Relaxed structures: C2/m NbTe2(20-1) on Im-3m Fe(110)

2 cells of NbTe2(20-1) on 12 of Fe(110), with [010] along [1-1-1]; the film is strained by +1.1% and −4.4% in the plane and +1.6% along its normal. The learned potential PET-MAD placed the film on the substrate, for up to three pairs of terminations. DFT then relaxed up to 6 Å on each side of the interface, with the rest of the substrate held and the rest of the film rigid, and the same atoms of each slab alone.

The interface (72 Fe, 12 Nb and 24 Te atoms), relaxed in r2SCAN+rVV10:
108
Lattice="-7.4174 0 0 -1.6483 -9.3243 0 0 0 38.4" pbc="T T F"
Fe -8.242 -8.159 7.603
Fe -5.769 -8.159 7.603
Fe -3.297 -8.159 7.603
Fe -6.593 -5.828 7.603
Fe -4.121 -5.828 7.603
Fe -1.648 -5.828 7.603
Fe -7.417 -3.497 7.603
Fe -4.945 -3.497 7.603
Fe -2.473 -3.497 7.603
Fe -5.769 -1.165 7.603
Fe -3.297 -1.165 7.603
Fe -0.824 -1.165 7.603
Fe -7.417 -6.993 9.622
Fe -4.945 -6.993 9.622
Fe -2.473 -6.993 9.622
Fe -5.769 -4.662 9.622
Fe -3.297 -4.662 9.622
Fe -0.824 -4.662 9.622
Fe -6.593 -2.331 9.622
Fe -4.121 -2.331 9.622
Fe -1.648 -2.331 9.622
Fe -4.945 0 9.622
Fe -2.473 0 9.622
Fe 0 0 9.622
Fe -8.242 -8.159 11.641
Fe -5.769 -8.159 11.641
Fe -3.297 -8.159 11.641
Fe -6.593 -5.828 11.641
Fe -4.121 -5.828 11.641
Fe -1.648 -5.828 11.641
Fe -7.417 -3.497 11.641
Fe -4.945 -3.497 11.641
Fe -2.473 -3.497 11.641
Fe -5.769 -1.165 11.641
Fe -3.297 -1.165 11.641
Fe -0.824 -1.165 11.641
Fe -4.116 -9.321 13.649
Fe -5.777 -4.673 13.644
Fe -0.834 -4.668 13.65
Fe -6.598 -2.329 13.643
Fe -4.121 -2.33 13.64
Fe -9.063 -9.321 13.664
Fe -6.593 -9.317 13.654
Fe -7.423 -6.998 13.66
Fe -4.95 -6.995 13.654
Fe -2.475 -6.992 13.658
Fe -3.302 -4.662 13.658
Fe -1.649 -2.331 13.655
Fe -7.434 -3.503 15.644
Fe -4.963 -3.505 15.623
Fe -5.768 -1.152 15.646
Fe -3.292 -1.151 15.639
Fe -8.249 -8.165 15.711
Fe -5.775 -8.164 15.681
Fe -3.302 -8.166 15.661
Fe -6.609 -5.847 15.67
Fe -4.12 -5.83 15.679
Fe -1.651 -5.828 15.672
Fe -2.484 -3.497 15.68
Fe -0.826 -1.162 15.688
Fe -4.134 -2.32 17.52
Fe -2.517 -7.031 17.636
Fe -5.787 -4.685 17.606
Fe -6.579 -2.34 17.575
Fe -4.127 -9.307 17.7
Fe -4.979 -7.028 17.668
Fe -0.826 -4.657 17.696
Fe -1.659 -2.32 17.712
Fe -4.954 -0.023 17.739
Fe -7.44 -7.019 17.768
Fe -3.323 -4.666 17.775
Fe -7.414 -0.02 17.818
Te -1.903 -5.796 19.887
Te -5.59 -5.76 19.994
Te -7.542 -2.792 19.959
Te -3.778 -2.77 19.986
Te -3.682 -8.995 20.336
Te -7.384 -8.996 20.354
Nb -7.529 -4.86 21.936
Nb -5.66 -2.191 21.898
Nb -1.958 -2.187 21.92
Nb -5.519 -7.496 22.007
Nb -1.834 -7.498 21.98
Nb -3.675 -4.838 21.96
Te -7.518 -0.687 23.394
Te -3.824 -0.691 23.403
Te -7.4 -6.918 23.912
Te -3.67 -6.921 23.925
Te -5.604 -3.965 23.86
Te -1.886 -3.933 23.927
Te -7.317 -9.307 26.684
Te -3.608 -9.307 26.684
Te -7.455 -2.936 26.749
Te -3.746 -2.936 26.749
Te -5.526 -6.161 27.209
Te -1.817 -6.161 27.209
Nb -5.463 -8.687 28.606
Nb -1.754 -8.687 28.606
Nb -5.607 -2.026 28.691
Nb -1.898 -2.026 28.691
Nb -7.397 -4.692 28.754
Nb -3.688 -4.692 28.754
Te -7.325 -7.224 30.195
Te -3.616 -7.224 30.195
Te -7.46 -1.087 30.636
Te -3.752 -1.087 30.636
Te -5.538 -4.088 30.686
Te -1.829 -4.088 30.686

The strained slab of C2/m NbTe2(20-1) alone (12 Nb and 24 Te atoms), relaxed in r2SCAN+rVV10:
36
Lattice="-7.4174 0 0 -1.6483 -9.3243 0 0 0 24" pbc="T T F"
Te -5.647 -5.715 6.727
Te -1.939 -5.713 6.722
Te -7.572 -2.708 6.68
Te -3.866 -2.706 6.678
Te -7.414 -8.912 7.049
Te -3.702 -8.914 7.051
Nb -5.727 -2.045 8.62
Nb -2.021 -2.05 8.617
Nb -5.572 -7.541 8.699
Nb -1.863 -7.534 8.702
Nb -7.513 -4.767 8.667
Nb -3.79 -4.766 8.666
Te -3.876 -0.663 10.208
Te -0.169 -0.661 10.203
Te -7.434 -6.838 10.608
Te -3.727 -6.837 10.607
Te -5.654 -3.868 10.581
Te -1.945 -3.868 10.587
Te -7.363 -9.236 13.403
Te -3.654 -9.236 13.403
Te -7.501 -2.866 13.468
Te -3.792 -2.866 13.468
Te -5.572 -6.091 13.928
Te -1.863 -6.091 13.928
Nb -5.508 -8.616 15.325
Nb -1.8 -8.616 15.325
Nb -5.652 -1.956 15.409
Nb -1.943 -1.956 15.409
Nb -7.443 -4.621 15.473
Nb -3.734 -4.621 15.473
Te -7.371 -7.154 16.914
Te -3.662 -7.154 16.914
Te -5.583 -4.018 17.404
Te -1.875 -4.018 17.404
Te -7.506 -1.017 17.354
Te -3.797 -1.017 17.354
